Relaxed structures: Zn0.5625Cd0.4375Se/Zn0.4375Cd0.3125Mg0.25S0.1875Se0.8125 on Zn0.625Cd0.375Se(001)

Each layer is strained to the substrate's lattice, and an alloy is one quasirandom cell.

Bulk Zn0.4375Cd0.3125Mg0.25S0.1875Se0.8125, strained in its (001) plane (5 Cd, 4 Mg, 3 S, 13 Se and 7 Zn atoms), relaxed in r2SCAN+rVV10:
32
Lattice="8.235 0 0 0 8.235 0 0 0 11.5838" pbc="T T T"
Zn 8.169 0.032 0.744
Zn 4.198 0.089 0.719
Cd 4.219 4.038 0.755
Mg 8.121 4.091 0.848
Se 2.07 0.126 2.015
Se 6.176 0.006 2.191
Se 2.036 4.016 2.195
S 6.197 4.114 2.348
Zn 2.077 2.021 3.577
Zn 6.196 2.083 3.557
Zn 6.159 6.148 3.558
Cd 2.051 6.242 3.598
Se 4.148 1.958 4.93
Se 0.002 2.078 4.923
Se 8.091 6.152 5.062
Se 4.24 6.255 5.06
Mg 8.181 0.051 6.434
Zn 4.197 0.031 6.453
Cd 4.207 4.058 6.525
Mg 8.12 4.06 6.545
Se 2.127 0.014 7.771
Se 2.006 4.087 7.949
Se 6.128 0.094 7.961
S 6.213 4.038 8.113
Zn 6.112 2.079 9.426
Mg 6.175 6.172 9.375
Cd 2.107 1.985 9.526
Cd 2.046 6.23 9.455
S 4.266 1.957 10.874
Se 8.086 2.021 10.906
Se 8.151 6.218 10.995
Se 4.192 6.278 10.953

A superlattice of the two layers (18 Cd, 5 Mg, 4 S, 44 Se and 25 Zn atoms), relaxed in r2SCAN:
96
Lattice="8.235 0 0 0 8.235 0 0 0 35.0192" pbc="T T T"
Zn 0.003 0.032 0.62
Zn 4.137 0.041 0.606
Zn 0.021 4.081 0.666
Cd 4.099 4.074 0.671
Se 6.179 0.041 1.955
Se 2.073 0.093 1.987
Se 6.288 4.111 2.119
Se 1.951 4.01 2.192
Zn 2.035 1.975 3.576
Cd 2.048 6.242 3.606
Cd 6.192 6.256 3.629
Cd 6.182 2.013 3.689
Se 0.138 1.927 5.129
Se 3.968 1.941 5.106
Se 4.112 6.283 5.24
Se 0.009 6.283 5.263
Zn 0.036 0.03 6.672
Zn 4.072 0.035 6.669
Cd 0.055 4.064 6.664
Cd 4.061 4.07 6.66
Se 6.181 0.118 7.982
Se 2.043 0.005 8.113
Se 6.175 4.001 8.212
Se 2.059 4.122 8.354
Zn 2.038 1.994 9.587
Zn 6.199 1.987 9.574
Cd 6.203 6.246 9.584
Zn 2.035 6.251 9.59
Se 4.118 1.926 10.902
Se 0.003 2.034 10.99
Se 4 6.297 11.027
Se 0.122 6.188 11.114
Zn 0.044 0.034 12.43
Zn 4.068 0.037 12.449
Zn 0.047 4.074 12.415
Cd 4.065 4.07 12.424
Se 6.181 8.23 13.702
Se 6.289 4.133 13.824
Se 2.045 0.122 13.877
Se 1.943 3.99 13.987
Cd 6.214 2.015 15.369
Cd 2.021 6.209 15.415
Cd 6.222 6.235 15.403
Zn 2.022 2.016 15.453
Se 4.042 1.957 16.861
Se 0.074 2.007 16.958
Se 4.13 6.274 16.988
Se 8.229 6.216 17.097
Zn 4.122 0.035 18.397
Zn 8.233 0.035 18.411
Cd 4.172 4.075 18.428
Mg 8.167 4.07 18.481
Se 6.176 0.018 19.791
Se 2.064 0.1 19.763
Se 2.022 4.019 19.917
S 6.212 4.112 19.955
Zn 6.196 2.086 21.18
Zn 6.179 6.155 21.175
Zn 2.076 2.023 21.29
Cd 2.037 6.221 21.339
Se 4.169 1.964 22.595
Se 8.211 2.063 22.6
Se 8.057 6.146 22.75
Se 4.273 6.264 22.713
Zn 4.203 0.035 24.115
Mg 8.175 0.038 24.12
Mg 8.1 4.047 24.212
Cd 4.21 4.072 24.178
Se 2.131 0.021 25.435
Se 6.122 0.087 25.637
Se 2.001 4.098 25.596
S 6.205 4.033 25.777
Mg 6.164 6.155 27.026
Zn 6.105 2.077 27.091
Cd 2.054 6.232 27.118
Cd 2.118 2.002 27.184
S 4.27 1.972 28.549
Se 8.085 2.026 28.552
Se 8.14 6.222 28.634
Se 4.198 6.272 28.626
Zn 8.152 0.034 29.969
Zn 4.208 0.092 29.964
Cd 4.24 4.044 30.041
Mg 8.111 4.098 30.058
Se 2.055 0.151 31.218
Se 2.011 4.013 31.413
Se 6.193 0.007 31.456
S 6.237 4.121 31.622
Zn 2.027 2.024 32.803
Zn 6.208 2.087 32.833
Cd 2.037 6.262 32.764
Zn 6.204 6.15 32.854
Se 4.109 1.966 34.119
Se 0.012 2.061 34.238
Se 4.202 6.269 34.245
Se 8.167 6.168 34.348
